Relaxed structures: Pnma Ni3B(010) on R-3m B6O(10-11)

2 cells of Ni3B(010) on 2 of B6O(10-11), with [100] along [1-210]; the film is strained by +4.5% and +1.0% in the plane and −2.6% along its normal. The learned potential PET-MAD placed the film on the substrate, for up to three pairs of terminations. DFT then relaxed up to 6 Å on each side of the interface, with the rest of the substrate held and the rest of the film rigid, and the same atoms of each slab alone.

The interface (112 B, 48 Ni and 16 O atoms), relaxed in r2SCAN+rVV10:
176
Lattice="-2.8132 4.5773 0 -7.4477 -4.5773 0 0 0 43.2" pbc="T T F"
O -9.608 0.4 7.267
O -4.478 0.4 7.267
B -7.518 -1.468 7.579
B -2.387 -1.468 7.579
B -6.569 2.268 7.572
B -1.438 2.268 7.572
B -7.421 -3.157 7.985
B -8.981 -0.62 7.984
B -3.85 -0.62 7.984
B -5.104 1.421 7.985
B -6.461 -1.87 8.87
B -4.801 -1.899 8.882
B -7.401 -0.343 8.871
B -2.271 -0.343 8.871
B -6.676 1.151 8.882
B -1.545 1.151 8.882
B -4.144 2.707 8.87
B -2.483 2.679 8.882
B -7.471 -3.1 9.756
B -8.954 -0.689 9.756
B -3.823 -0.689 9.756
B -5.154 1.477 9.756
B -3.848 -2.364 10.312
B -7.457 -1.43 10.275
B -2.327 -1.43 10.275
B -1.53 2.213 10.312
O -9.581 0.417 10.523
O -4.45 0.417 10.523
O -6.816 -1.036 11.565
O -1.685 -1.036 11.565
B -6.129 -3.767 11.8
B -4.589 -2.821 11.759
B -3.811 0.811 11.8
B -2.272 1.757 11.759
B -6.107 -2.096 12.333
B -7.442 0.076 12.333
B -2.311 0.076 12.333
B -3.789 2.481 12.333
B -7.1 -3.319 13.219
B -4.589 -1.776 13.2
B -8.981 -0.258 13.219
B -3.85 -0.258 13.219
B -6.47 1.285 13.2
B -4.782 1.258 13.219
B -1.34 1.285 13.2
B -2.272 2.801 13.2
B -6.129 -2.11 14.086
B -7.463 0.062 14.086
B -2.333 0.062 14.086
B -3.811 2.468 14.086
B -4.628 -2.845 14.619
B -2.311 1.733 14.619
B -6.168 -3.791 14.661
B -3.85 0.787 14.661
O -6.754 -0.998 14.855
O -1.624 -0.998 14.855
O -4.003 -2.46 15.915
O -1.685 2.117 15.915
B -6.906 -4.245 16.109
B -4.589 0.333 16.109
B -6.129 -0.613 16.15
B -0.998 -0.613 16.15
B -4.628 -1.348 16.683
B -6.107 1.057 16.683
B -0.976 1.057 16.683
B -2.311 3.229 16.683
B -6.906 -3.2 17.55
B -6.168 -1.682 17.569
B -7.1 -0.166 17.569
B -1.969 -0.166 17.569
B -8.788 -0.139 17.55
B -3.657 -0.139 17.55
B -4.589 1.377 17.55
B -3.85 2.895 17.569
B -4.65 -1.362 18.436
B -6.129 1.044 18.436
B -0.998 1.044 18.436
B -2.333 3.215 18.436
B -6.945 -4.269 18.969
B -6.168 -0.638 19.011
B -1.037 -0.638 19.011
B -4.628 0.309 18.969
O -3.941 -2.422 19.205
O -1.624 2.155 19.205
O -9.124 0.698 20.256
O -4.002 0.692 20.258
B -1.782 -1.093 20.45
B -8.44 -2.033 20.487
B -3.322 -2.038 20.501
B -6.901 -1.083 20.467
B -6.942 -2.768 21.015
B -8.424 -0.366 21.029
B -3.297 -0.368 21.029
B -4.636 1.803 21.015
B -5.975 -1.565 21.924
B -4.281 -1.585 21.946
B -6.914 -0.048 21.937
B -1.764 -0.047 21.89
B -6.167 1.472 21.932
B -1.042 1.472 21.889
B -3.655 3.018 21.88
B -1.974 2.976 21.899
B -6.963 -2.799 22.747
B -4.62 1.795 22.747
B -8.476 -0.374 22.778
B -3.287 -0.337 22.777
B -8.491 -2.077 23.342
B -4.57 3.486 23.343
B -6.951 -1.145 23.374
B -6.097 2.533 23.372
O -6.357 -3.889 23.474
O -3.916 0.765 23.473
Ni -4.841 -1.591 24.607
Ni -6.648 0.449 24.611
Ni -0.986 0.632 24.638
Ni -2.927 2.593 24.638
Ni -7.999 -1.594 25.298
Ni -2.406 -1.309 25.299
Ni -6.068 -3.49 25.369
Ni -4.399 0.69 25.37
B -7.732 -3.186 26.517
B -3.989 -0.874 26.52
B -7.671 0.015 26.519
B -3.919 2.312 26.518
Ni -6.008 -1.114 26.611
Ni -2.295 1.074 26.554
Ni -6.547 1.71 26.611
Ni -2.725 3.961 26.553
Ni -6.062 -3.38 27.722
Ni -8.209 -1.589 27.722
Ni -2.316 -1.118 27.723
Ni -4.499 0.734 27.723
Ni -4.587 -1.582 28.532
Ni -6.77 0.23 28.532
Ni -0.868 0.684 28.514
Ni -3.024 2.514 28.514
B -8.82 -2.311 29.711
Ni -6.79 -2.002 29.71
Ni -9.12 -0.284 29.709
B -5.096 -0.023 29.711
Ni -3.067 0.286 29.71
B -7.936 1.389 29.71
Ni -5.396 2.005 29.709
B -4.213 3.677 29.71
Ni -4.599 -1.598 30.914
Ni -6.754 0.233 30.914
Ni -0.875 0.691 30.914
Ni -3.031 2.521 30.914
Ni -6.058 -3.403 31.691
Ni -8.215 -1.573 31.69
Ni -2.335 -1.114 31.691
Ni -4.491 0.716 31.69
B -7.722 -3.155 32.877
Ni -6.014 -1.147 32.921
B -3.998 -0.867 32.877
B -7.681 0.022 32.876
Ni -2.29 1.142 32.921
Ni -6.523 1.695 32.923
B -3.957 2.311 32.876
Ni -2.799 3.983 32.923
Ni -6.044 -3.399 34.052
Ni -8.222 -1.585 34.053
Ni -2.32 -1.111 34.052
Ni -4.498 0.704 34.053
Ni -4.558 -1.605 35.017
Ni -6.769 0.185 35.017
Ni -0.834 0.684 35.017
Ni -3.045 2.474 35.017
B -8.762 -2.243 35.887
B -5.038 0.046 35.887
B -8.02 1.362 35.886
B -4.296 3.651 35.886
Ni -6.794 -2.06 36.011
Ni -9.083 -0.307 36.008
Ni -3.07 0.228 36.011
Ni -5.359 1.982 36.008

The strained slab of Pnma Ni3B(010) alone (16 B and 48 Ni atoms), relaxed in r2SCAN+rVV10:
64
Lattice="-2.8132 4.5773 0 -7.4477 -4.5773 0 0 0 25.6" pbc="T T F"
Ni -4.64 -1.599 7.148
Ni -6.719 0.273 7.148
Ni -0.916 0.694 7.147
Ni -3.001 2.565 7.147
Ni -6.078 -3.401 7.726
Ni -8.194 -1.538 7.727
Ni -2.356 -1.104 7.727
Ni -4.464 0.746 7.727
B -7.703 -3.108 8.928
B -3.985 -0.826 8.929
B -7.708 0.039 8.93
B -3.99 2.328 8.929
Ni -6.046 -1.173 8.983
Ni -2.317 1.126 8.983
Ni -6.468 1.722 8.982
Ni -2.752 4.012 8.982
Ni -6.048 -3.381 10.159
Ni -8.222 -1.56 10.159
Ni -2.326 -1.087 10.158
Ni -4.494 0.726 10.158
Ni -4.599 -1.575 10.927
Ni -6.761 0.251 10.928
Ni -0.874 0.715 10.928
Ni -3.04 2.541 10.928
B -8.826 -2.289 12.125
Ni -6.797 -1.98 12.124
Ni -9.126 -0.262 12.124
B -5.102 0 12.125
Ni -3.073 0.309 12.124
B -7.943 1.411 12.124
Ni -5.402 2.027 12.124
B -4.219 3.699 12.124
Ni -4.605 -1.576 13.328
Ni -6.761 0.255 13.328
Ni -0.881 0.713 13.328
Ni -3.037 2.543 13.328
Ni -6.065 -3.381 14.105
Ni -8.221 -1.551 14.105
Ni -2.341 -1.092 14.105
Ni -4.498 0.738 14.105
B -7.728 -3.133 15.291
Ni -6.02 -1.125 15.335
B -4.005 -0.845 15.291
B -7.687 0.044 15.291
Ni -2.296 1.164 15.335
Ni -6.529 1.717 15.337
B -3.963 2.333 15.291
Ni -2.805 4.005 15.337
Ni -6.05 -3.377 16.467
Ni -8.228 -1.563 16.467
Ni -2.326 -1.089 16.467
Ni -4.504 0.726 16.467
Ni -4.564 -1.583 17.431
Ni -6.775 0.207 17.432
Ni -0.84 0.706 17.431
Ni -3.051 2.496 17.432
B -5.213 -3.193 18.301
B -8.768 -2.221 18.301
B -1.489 -0.905 18.301
B -5.045 0.068 18.301
Ni -6.8 -2.038 18.425
Ni -9.089 -0.285 18.422
Ni -3.076 0.25 18.425
Ni -5.365 2.004 18.422

The interface (112 B, 48 Ni and 16 O atoms), relaxed in r2SCAN+rVV10:
176
Lattice="-2.8132 4.5773 0 -7.4477 -4.5773 0 0 0 43.2" pbc="T T F"
O -9.608 0.4 7.174
O -4.478 0.4 7.174
B -7.518 -1.468 7.485
B -2.387 -1.468 7.485
B -6.569 2.268 7.479
B -1.438 2.268 7.479
B -7.421 -3.157 7.892
B -8.981 -0.62 7.891
B -3.85 -0.62 7.891
B -5.104 1.421 7.892
B -6.461 -1.87 8.777
B -4.801 -1.899 8.789
B -7.401 -0.343 8.778
B -2.271 -0.343 8.778
B -6.676 1.151 8.789
B -1.545 1.151 8.789
B -4.144 2.707 8.777
B -2.483 2.679 8.789
B -7.471 -3.1 9.663
B -8.954 -0.689 9.663
B -3.823 -0.689 9.663
B -5.154 1.477 9.663
B -3.848 -2.364 10.219
B -7.457 -1.43 10.182
B -2.327 -1.43 10.182
B -1.53 2.213 10.219
O -9.581 0.417 10.43
O -4.45 0.417 10.43
O -6.816 -1.036 11.471
O -1.685 -1.036 11.471
B -6.129 -3.767 11.707
B -4.589 -2.821 11.666
B -3.811 0.811 11.707
B -2.272 1.757 11.666
B -6.107 -2.096 12.24
B -7.442 0.076 12.24
B -2.311 0.076 12.24
B -3.789 2.481 12.24
B -7.1 -3.319 13.126
B -4.589 -1.776 13.107
B -8.981 -0.258 13.126
B -3.85 -0.258 13.126
B -6.47 1.285 13.107
B -4.782 1.258 13.126
B -1.34 1.285 13.107
B -2.272 2.801 13.107
B -6.129 -2.11 13.993
B -7.463 0.062 13.993
B -2.333 0.062 13.993
B -3.811 2.468 13.993
B -4.628 -2.845 14.526
B -2.311 1.733 14.526
B -6.168 -3.791 14.567
B -3.85 0.787 14.567
O -6.754 -0.998 14.762
O -1.624 -0.998 14.762
O -4.003 -2.46 15.821
O -1.685 2.117 15.821
B -6.906 -4.245 16.016
B -4.589 0.333 16.016
B -6.129 -0.613 16.057
B -0.998 -0.613 16.057
B -4.628 -1.348 16.59
B -6.107 1.057 16.59
B -0.976 1.057 16.59
B -2.311 3.229 16.59
B -6.906 -3.2 17.457
B -6.168 -1.682 17.476
B -7.1 -0.166 17.476
B -1.969 -0.166 17.476
B -8.788 -0.139 17.457
B -3.657 -0.139 17.457
B -4.589 1.377 17.457
B -3.85 2.895 17.476
B -4.65 -1.362 18.343
B -6.129 1.044 18.343
B -0.998 1.044 18.343
B -2.333 3.215 18.343
B -6.945 -4.269 18.876
B -6.168 -0.638 18.918
B -1.037 -0.638 18.918
B -4.628 0.309 18.876
O -3.941 -2.422 19.112
O -1.624 2.155 19.112
O -9.118 0.698 20.163
O -4.003 0.688 20.167
B -8.435 -2.029 20.388
B -3.331 -2.047 20.41
B -6.891 -1.08 20.381
B -1.792 -1.098 20.35
B -6.945 -2.776 20.922
B -8.419 -0.365 20.94
B -3.304 -0.375 20.94
B -4.632 1.801 20.921
B -5.984 -1.585 21.849
B -1.767 -0.055 21.782
B -1.056 1.469 21.776
B -3.651 3.026 21.769
B -1.97 2.974 21.79
B -4.278 -1.585 21.868
B -6.92 -0.054 21.863
B -6.15 1.468 21.853
B -6.994 -2.829 22.65
B -4.586 1.804 22.648
B -8.493 -0.382 22.694
B -3.278 -0.33 22.693
B -8.505 -2.077 23.253
B -6.987 -1.2 23.299
B -6.039 2.536 23.291
B -4.571 3.493 23.253
O -6.409 -3.92 23.373
O -3.874 0.791 23.371
Ni -5.024 -1.531 24.101
Ni -6.63 0.64 24.102
Ni -0.882 0.494 24.374
Ni -2.86 2.429 24.372
Ni -8.204 -1.724 25.426
Ni -2.208 -1.194 25.43
Ni -5.983 -3.451 25.465
Ni -4.486 0.625 25.466
B -6.281 -1.357 25.557
B -2.418 0.872 25.629
B -6.219 1.833 25.565
B -2.508 3.972 25.63
Ni -4.599 -1.619 26.613
Ni -6.745 0.212 26.613
Ni -0.808 0.614 26.772
Ni -2.999 2.417 26.771
Ni -6.855 -2.094 27.458
Ni -8.966 -0.326 27.465
Ni -3.113 0.117 27.465
Ni -5.304 2.013 27.459
Ni -7.663 1.483 28.65
B -7.341 -3.722 28.668
B -3.657 -1.44 28.67
B -7.331 -0.545 28.669
Ni -5.316 -0.227 28.652
B -3.63 1.711 28.667
Ni -1.578 2.045 28.705
Ni -3.93 3.752 28.702
Ni -6.841 -2.134 29.869
Ni -8.996 -0.304 29.869
Ni -3.117 0.154 29.869
Ni -5.273 1.985 29.869
Ni -4.577 -1.65 30.646
Ni -6.733 0.179 30.646
Ni -0.853 0.638 30.646
Ni -3.01 2.468 30.646
Ni -5.932 -3.416 31.829
Ni -8.268 -1.701 31.827
B -6.232 -1.392 31.844
Ni -2.208 -1.127 31.829
B -9.935 -0.516 31.842
Ni -4.544 0.587 31.827
B -2.508 0.897 31.844
B -6.211 1.772 31.842
Ni -4.573 -1.647 33.05
Ni -6.736 0.181 33.05
Ni -0.85 0.642 33.05
Ni -3.012 2.47 33.05
Ni -6.835 -2.136 33.777
Ni -8.998 -0.315 33.778
Ni -3.111 0.152 33.777
Ni -5.274 1.974 33.778
B -7.351 -3.716 34.99
B -3.627 -1.427 34.99
B -7.36 -0.572 34.996
B -3.637 1.717 34.996
Ni -5.348 -0.284 35.054
Ni -7.599 1.481 35.053
Ni -1.625 2.004 35.054
Ni -3.875 3.77 35.053
Ni -6.869 -2.157 36.105
Ni -8.975 -0.283 36.106
Ni -3.145 0.132 36.105
Ni -5.252 2.005 36.106

The strained slab of Pnma Ni3B(010) alone (16 B and 48 Ni atoms), relaxed in r2SCAN+rVV10:
64
Lattice="-2.8132 4.5773 0 -7.4477 -4.5773 0 0 0 25.6" pbc="T T F"
Ni -4.604 -1.662 6.937
Ni -6.714 0.197 6.938
Ni -0.881 0.627 6.937
Ni -2.991 2.485 6.938
Ni -5.982 -3.44 8.006
Ni -8.227 -1.669 8.006
B -6.224 -1.391 8.042
Ni -2.258 -1.152 8.006
Ni -4.503 0.62 8.006
B -2.5 0.898 8.042
B -6.222 1.763 8.043
B -2.498 4.052 8.043
Ni -4.586 -1.643 9.269
Ni -6.736 0.187 9.27
Ni -0.862 0.646 9.269
Ni -3.012 2.476 9.27
Ni -6.852 -2.123 10.002
Ni -9.009 -0.295 10.002
Ni -3.128 0.165 10.002
Ni -5.285 1.994 10.002
B -7.368 -3.716 11.213
B -3.644 -1.428 11.213
B -7.355 -0.556 11.213
Ni -5.317 -0.237 11.223
Ni -7.659 1.476 11.221
B -3.631 1.733 11.213
Ni -1.594 2.052 11.223
Ni -3.935 3.764 11.221
Ni -6.849 -2.128 12.411
Ni -9.005 -0.297 12.411
Ni -3.125 0.161 12.411
Ni -5.281 1.992 12.411
Ni -4.585 -1.644 13.188
Ni -6.742 0.186 13.188
Ni -0.861 0.645 13.188
Ni -3.018 2.475 13.188
Ni -5.94 -3.409 14.371
Ni -8.276 -1.695 14.369
B -6.24 -1.385 14.386
Ni -2.216 -1.121 14.371
B -9.944 -0.51 14.384
Ni -4.552 0.594 14.369
B -2.517 0.903 14.386
B -6.22 1.779 14.384
Ni -4.582 -1.64 15.592
Ni -6.744 0.188 15.592
Ni -0.858 0.648 15.592
Ni -3.02 2.476 15.592
Ni -6.844 -2.13 16.32
Ni -9.006 -0.308 16.32
Ni -3.12 0.159 16.32
Ni -5.282 1.98 16.32
B -7.359 -3.709 17.532
B -3.636 -1.421 17.532
B -7.369 -0.565 17.538
B -3.645 1.723 17.538
Ni -5.357 -0.278 17.596
Ni -7.607 1.488 17.595
Ni -1.633 2.011 17.596
Ni -3.884 3.776 17.595
Ni -6.878 -2.15 18.647
Ni -8.984 -0.277 18.648
Ni -3.154 0.139 18.647
Ni -5.26 2.012 18.648

The interface (112 B, 48 Ni and 16 O atoms), relaxed in r2SCAN+rVV10:
176
Lattice="-2.8132 4.5773 0 -7.4477 -4.5773 0 0 0 43.2" pbc="T T F"
O -9.608 0.4 7.141
O -4.478 0.4 7.141
B -6.569 2.268 7.445
B -1.438 2.268 7.445
B -7.518 -1.468 7.452
B -2.387 -1.468 7.452
B -7.421 -3.157 7.859
B -8.981 -0.62 7.858
B -3.85 -0.62 7.858
B -5.104 1.421 7.859
B -6.461 -1.87 8.744
B -7.401 -0.343 8.744
B -2.271 -0.343 8.744
B -4.144 2.707 8.744
B -4.801 -1.899 8.756
B -6.676 1.151 8.756
B -1.545 1.151 8.756
B -2.483 2.679 8.756
B -7.471 -3.1 9.629
B -8.954 -0.689 9.63
B -3.823 -0.689 9.63
B -5.154 1.477 9.629
B -7.457 -1.43 10.149
B -2.327 -1.43 10.149
B -3.848 -2.364 10.185
B -1.53 2.213 10.185
O -9.581 0.417 10.397
O -4.45 0.417 10.397
O -6.816 -1.036 11.438
O -1.685 -1.036 11.438
B -4.589 -2.821 11.632
B -2.272 1.757 11.632
B -6.129 -3.767 11.674
B -3.811 0.811 11.674
B -6.107 -2.096 12.207
B -7.442 0.076 12.207
B -2.311 0.076 12.207
B -3.789 2.481 12.207
B -7.1 -3.319 13.093
B -4.589 -1.776 13.074
B -8.981 -0.258 13.093
B -3.85 -0.258 13.093
B -6.47 1.285 13.074
B -4.782 1.258 13.093
B -1.34 1.285 13.074
B -2.272 2.801 13.074
B -6.129 -2.11 13.96
B -7.463 0.062 13.96
B -2.333 0.062 13.96
B -3.811 2.468 13.96
B -6.168 -3.791 14.534
B -4.628 -2.845 14.493
B -3.85 0.787 14.534
B -2.311 1.733 14.493
O -6.754 -0.998 14.728
O -1.624 -0.998 14.728
O -4.003 -2.46 15.788
O -1.685 2.117 15.788
B -6.906 -4.245 15.982
B -6.129 -0.613 16.024
B -0.998 -0.613 16.024
B -4.589 0.333 15.982
B -4.628 -1.348 16.557
B -6.107 1.057 16.557
B -0.976 1.057 16.557
B -2.311 3.229 16.557
B -6.906 -3.2 17.424
B -6.168 -1.682 17.443
B -7.1 -0.166 17.443
B -1.969 -0.166 17.443
B -8.788 -0.139 17.424
B -3.657 -0.139 17.424
B -4.589 1.377 17.424
B -3.85 2.895 17.443
B -4.65 -1.362 18.31
B -6.129 1.044 18.31
B -0.998 1.044 18.31
B -2.333 3.215 18.31
B -6.945 -4.269 18.843
B -4.628 0.309 18.843
B -6.168 -0.638 18.884
B -1.037 -0.638 18.884
O -3.941 -2.422 19.079
O -1.624 2.155 19.079
O -6.325 -3.878 20.123
O -3.993 0.695 20.138
B -6.916 -1.089 20.314
B -8.462 -2.041 20.377
B -3.308 -2.032 20.368
B -1.766 -1.083 20.355
B -6.957 -2.762 20.873
B -8.437 -0.368 20.88
B -3.289 -0.365 20.913
B -4.62 1.805 20.905
B -5.968 -1.547 21.742
B -6.909 -0.035 21.732
B -4.292 -1.599 21.776
B -1.784 -0.047 21.834
B -6.171 1.462 21.762
B -1.035 1.48 21.82
B -3.658 3.011 21.813
B -1.971 2.995 21.815
B -6.907 -2.768 22.592
B -8.438 -0.317 22.61
B -4.656 1.79 22.644
B -3.327 -0.41 22.665
B -8.39 -1.992 23.239
B -6.905 -1.052 23.174
B -6.204 2.434 23.223
O -6.234 -3.804 23.299
B -4.638 3.43 23.284
O -3.995 0.7 23.42
Ni -6.027 -0.025 24.76
Ni -7.349 -3.694 24.894
B -7.428 -1.538 24.91
B -3.74 0.696 24.887
B -7.052 1.66 24.861
B -3.883 3.798 24.886
Ni -3.123 -1.294 25.035
Ni -2.027 2.717 24.95
Ni -5.671 -2.05 25.927
Ni -8.067 0.042 25.984
Ni -2.082 0.564 26.031
Ni -4.101 2.177 26.079
Ni -4.407 -0.085 26.727
Ni -7.984 -2.312 26.816
Ni -6.413 1.65 26.795
Ni -2.839 4.102 26.834
Ni -2.337 -1.042 27.94
Ni -6.526 -0.533 27.945
Ni -6.024 -3.314 28.003
B -4.792 -1.678 27.961
B -8.582 -0.773 27.99
B -1.143 0.665 28.042
B -4.778 1.503 28.018
Ni -2.747 1.893 28.05
Ni -8.023 -2.335 29.213
Ni -4.326 -0.071 29.172
Ni -6.463 1.758 29.194
Ni -2.751 4.088 29.224
Ni -5.771 -1.864 29.967
Ni -7.928 -0.034 29.966
Ni -2.047 0.425 29.967
Ni -4.204 2.254 29.966
Ni -7.13 -3.637 31.17
B -7.43 -1.609 31.171
Ni -3.406 -1.349 31.17
Ni -5.735 0.37 31.17
B -3.706 0.68 31.171
B -7.401 1.556 31.171
Ni -2.011 2.659 31.17
B -3.677 3.845 31.171
Ni -5.767 -1.858 32.365
Ni -7.938 -0.036 32.365
Ni -2.043 0.431 32.365
Ni -4.214 2.252 32.365
Ni -8.028 -2.347 33.131
Ni -4.304 -0.058 33.131
Ni -6.479 1.757 33.132
Ni -2.756 4.045 33.132
Ni -6.056 -3.34 34.302
B -4.816 -1.657 34.347
Ni -2.332 -1.051 34.302
B -8.546 -0.795 34.345
Ni -6.484 -0.453 34.303
B -1.092 0.632 34.347
B -4.822 1.494 34.345
Ni -2.761 1.836 34.303
Ni -8.063 -2.362 35.562
Ni -4.339 -0.073 35.562
Ni -6.449 1.781 35.563
Ni -2.725 4.07 35.563
Ni -5.805 -1.884 36.119
Ni -7.898 -0.013 36.118
Ni -2.082 0.404 36.119
Ni -4.174 2.275 36.118

The strained slab of Pnma Ni3B(010) alone (16 B and 48 Ni atoms), relaxed in r2SCAN+rVV10:
64
Lattice="-2.8132 4.5773 0 -7.4477 -4.5773 0 0 0 25.6" pbc="T T F"
Ni -7.175 -3.598 7.188
Ni -3.451 -1.309 7.188
Ni -5.764 0.423 7.188
Ni -2.04 2.711 7.188
B -7.52 -1.648 7.276
B -3.796 0.641 7.276
B -7.348 1.612 7.276
B -3.624 3.9 7.276
Ni -5.788 -1.791 8.171
Ni -8.002 0.001 8.171
Ni -2.064 0.498 8.171
Ni -4.278 2.29 8.171
Ni -8.055 -2.301 9.131
Ni -4.331 -0.012 9.131
Ni -6.523 1.794 9.131
Ni -2.799 4.083 9.131
Ni -6.051 -3.287 10.26
B -4.875 -1.618 10.308
Ni -2.327 -0.999 10.26
B -8.568 -0.734 10.307
Ni -6.547 -0.44 10.26
B -1.151 0.671 10.308
B -4.844 1.554 10.307
Ni -2.824 1.849 10.26
Ni -8.074 -2.317 11.509
Ni -4.35 -0.028 11.509
Ni -6.499 1.804 11.508
Ni -2.775 4.092 11.508
Ni -5.801 -1.835 12.263
Ni -7.957 -0.005 12.263
Ni -2.077 0.454 12.263
Ni -4.234 2.284 12.263
Ni -7.159 -3.608 13.466
B -7.46 -1.58 13.467
Ni -3.436 -1.319 13.466
Ni -5.764 0.399 13.466
B -3.736 0.709 13.467
B -7.431 1.585 13.467
Ni -2.041 2.688 13.466
B -3.707 3.874 13.467
Ni -5.796 -1.829 14.661
Ni -7.968 -0.007 14.662
Ni -2.073 0.46 14.661
Ni -4.244 2.281 14.662
Ni -8.057 -2.317 15.428
Ni -4.333 -0.029 15.428
Ni -6.509 1.786 15.428
Ni -2.785 4.074 15.428
Ni -6.086 -3.31 16.599
B -4.846 -1.627 16.643
Ni -2.362 -1.022 16.599
B -8.576 -0.765 16.642
Ni -6.514 -0.424 16.599
B -1.122 0.661 16.643
B -4.852 1.523 16.642
Ni -2.79 1.865 16.599
Ni -8.093 -2.332 17.858
Ni -4.369 -0.044 17.858
Ni -6.479 1.81 17.86
Ni -2.755 4.099 17.86
Ni -5.835 -1.855 18.416
Ni -7.928 0.016 18.414
Ni -2.111 0.434 18.416
Ni -4.204 2.305 18.414
